Relaxed surfaces of DyMgCo (Cmcm)

Miller indices refer to the conventional cell with roughly a = 3.9 Å, b = 17.2 Å, c = 3.8 Å. A slab's termination, or an adsorbate's site, needn't be the most stable one. Unless it was free, the lattice is the bulk crystal's, which may come from another functional.

A (010) slab (8 Co, 8 Dy and 8 Mg atoms), relaxed in r2SCAN:
24
Lattice="3.8042 0 0 0 7.8057 0 0 0 31.2086" pbc="T T F"
Mg 0.951 0.022 7.71
Mg 0.951 3.925 7.71
Dy 2.853 1.977 9.69
Dy 2.853 5.88 9.69
Co 0.951 0.029 10.65
Co 0.951 3.932 10.65
Co 2.853 0.026 11.809
Co 2.853 3.929 11.809
Dy 0.951 1.983 12.774
Dy 0.951 5.886 12.774
Mg 2.853 0.035 14.777
Mg 2.853 3.938 14.777
Mg 0.951 1.985 16.431
Mg 0.951 5.888 16.431
Dy 2.853 0.038 18.435
Dy 2.853 3.94 18.435
Co 0.951 1.994 19.399
Co 0.951 5.897 19.399
Co 2.853 1.991 20.559
Co 2.853 5.894 20.559
Dy 0.951 0.043 21.518
Dy 0.951 3.946 21.518
Mg 2.853 1.998 23.498
Mg 2.853 5.901 23.498
